Relaxed surfaces of CuAlSi2As4 (I-42m)

Miller indices refer to the conventional cell with roughly a = 5.5 Å, c = 11.0 Å. A slab's termination, or an adsorbate's site, needn't be the most stable one. Unless it was free, the lattice is the bulk crystal's, which may come from another functional.

A (102) slab (6 Al, 24 As, 6 Cu and 12 Si atoms), relaxed in r2SCAN with the first 16 atoms held:
48
Lattice="5.4801 0 0 0 15.6901 0 0 0 24.0114" pbc="T T F"
As 1.329 0.072 10.991
Si 2.74 2.008 11.025
As 1.411 4.003 11
Cu 2.74 5.931 11.025
Si 2.74 9.853 11.025
Al 2.74 13.776 11.025
As 1.411 7.859 11.051
As 1.329 11.79 11.059
Si 0 0.094 12.986
As 4.069 2.031 13.02
Al 0 4.017 12.986
As 4.069 6.003 12.952
Si 0 7.939 12.986
As 4.151 9.934 12.961
Cu 0 11.862 12.986
As 4.151 13.79 13.011
As 1.349 15.646 6.54
As 1.408 7.782 6.894
As 1.051 11.89 7
As 1.206 3.997 7.071
Al 2.319 1.863 7.591
Cu 2.191 9.903 7.559
Si 2.164 13.843 7.684
Si 2.397 5.938 7.792
Cu 0.34 15.626 8.787
Al 0.125 7.963 8.953
As 4.018 9.858 9.009
Si 5.414 11.778 9.046
As 4.15 13.861 9.042
As 4.215 1.833 9.106
Si 5.46 3.884 9.096
As 4.223 5.9 9.183
As 1.483 11.893 14.829
As 1.475 0.27 14.905
Si 2.72 13.909 14.916
As 1.41 3.932 14.969
Si 2.674 6.015 14.966
As 1.278 7.935 15.003
Al 2.865 9.83 15.058
Cu 3.08 2.166 15.224
Si 5.137 11.855 16.22
Si 4.904 3.95 16.327
Al 5.059 0.24 16.42
Cu 4.931 7.89 16.452
As 3.946 13.796 16.94
As 3.791 5.903 17.011
As 4.148 10.011 17.118
As 4.089 2.147 17.471

A (211) slab (5 Al, 20 As, 5 Cu and 10 Si atoms), relaxed in r2SCAN with the first 15 atoms held:
40
Lattice="6.8212 0 0 0.2171 10.3221 0 0 0 25.8321" pbc="T T F"
As 5.77 2.942 11.014
Al 0.217 8.867 11.26
As 4.755 9.654 11.579
Si 5.829 5.184 11.859
As 3.568 5.942 12.103
Cu 4.62 1.501 12.457
As 2.403 2.199 12.74
Si 3.628 8.14 13.056
As 1.367 8.854 13.408
Al 2.418 4.457 13.655
As 0.135 5.244 13.973
Si 1.209 0.774 14.253
As 5.77 1.531 14.497
Cu 0.217 7.413 14.852
As 4.821 8.11 15.134
As 5.57 4.568 7.303
As 4.396 0.608 7.69
Si 0.52 3.087 7.758
Cu 6.661 0.951 8.027
As 3.429 7.622 8.213
Al 4.534 2.769 8.754
Si 5.196 6.329 8.816
As 2.293 3.762 9.256
Si 3.717 9.658 9.413
As 1.202 0.048 9.724
Cu 2.716 6.019 9.863
As 0.22 6.583 10.335
Si 1.212 2.233 10.707
Si 5.922 3.678 15.547
As 3.641 4.349 15.847
Al 4.563 0.001 16.122
As 2.194 0.728 16.402
Si 3.865 6.617 16.616
Si 0.904 9.206 16.801
Cu 1.993 3.075 16.905
As 1.615 7.076 16.986
As 6.673 3.431 17.753
Al 6.682 5.781 17.911
As 5.902 9.589 18.225
As 4.956 7.304 18.656

A (110) slab (3 Al, 12 As, 3 Cu and 6 Si atoms), relaxed in r2SCAN with the first 8 atoms held:
24
Lattice="6.8212 0 0 -2.4185 6.3781 0 0 0 23.8861" pbc="T T F"
Al 0 0 10.945
As -0.016 2.436 10.945
Cu 2.201 3.189 10.945
As 2.119 5.529 10.945
As 3.351 2.395 12.824
Si 3.411 0 12.883
Si -1.209 3.189 12.883
As -1.269 5.584 12.941
As -0.269 2.474 6.932
As 1.994 5.753 6.932
Cu 6.522 0.207 7.558
Al 1.865 3.421 7.591
Si -1.158 3.142 8.963
As -1.216 5.548 8.98
Si 1.054 6.346 8.963
As 3.407 2.357 9.076
As -0.147 2.309 14.824
As 2.192 5.697 14.824
Al 2.147 3.227 14.858
Cu -2.066 6.135 15.131
Si 2.823 0.273 16.073
Si 5.148 3.641 16.073
As 3.228 2.481 16.978
As -1.202 5.538 17.37

A (103) slab (8 Al, 32 As, 8 Cu and 16 Si atoms), relaxed in r2SCAN:
64
Lattice="5.4801 0 0 0 19.9083 0 0 0 26.5021" pbc="T T F"
As 3.718 2.312 7.332
As 1.228 12.025 7.438
As 1.44 15.783 7.592
As 4.151 5.985 7.67
Cu 5.284 0.755 7.799
Si 4.883 4.007 8.503
Si 2.222 13.809 8.454
As 3.973 9.754 8.818
Al 5.18 7.657 9.016
Al 2.465 17.37 8.99
As 1.381 19.577 8.999
Si 0.048 11.54 9.338
Si 2.743 1.642 9.368
As 1.423 3.657 9.816
Cu 3.121 5.426 9.845
As 4.237 13.597 9.771
Cu 0.424 15.406 9.815
As 1.576 7.264 10.519
As 4.304 17.186 10.564
Si 2.804 9.339 10.847
Si 0.009 19.262 10.939
As 4.104 1.268 11.349
As 1.381 11.2 11.358
Al 2.858 13.136 11.727
Al 0.104 3.187 11.808
As 4.125 5.124 12.034
As 1.398 15.072 12.009
Si 0.101 6.981 12.456
Si 2.829 16.919 12.494
As 4.243 8.973 12.744
As 1.492 18.916 12.795
Cu 2.801 0.9 13.249
Cu 0.061 10.86 13.253
As 4.232 12.753 13.707
As 1.503 2.787 13.758
Si 2.841 4.779 14.046
Si 0.089 14.75 14.008
As 1.385 6.636 14.469
As 4.138 16.596 14.493
Al 2.844 8.573 14.694
Al 0.118 18.532 14.775
As 4.121 0.56 15.144
As 1.364 10.492 15.153
Si 2.749 12.407 15.563
Si 0.064 2.421 15.655
As 1.564 14.482 15.938
As 4.316 4.496 15.983
Cu 0.381 6.334 16.657
As 4.163 8.103 16.687
Cu 3.164 16.263 16.687
As 1.497 18.071 16.731
Si 0.003 10.118 17.134
Si 2.788 0.22 17.164
Al 2.44 4.103 17.487
As 4.121 12.092 17.503
Al 5.205 14.298 17.512
As 1.233 2.006 17.684
Si 2.143 7.753 17.999
Si 4.962 17.86 18.048
Cu 2.544 11.005 18.703
As 1.411 5.775 18.832
As 4.18 15.885 18.91
As 3.969 19.643 19.064
As 0.978 9.448 19.17
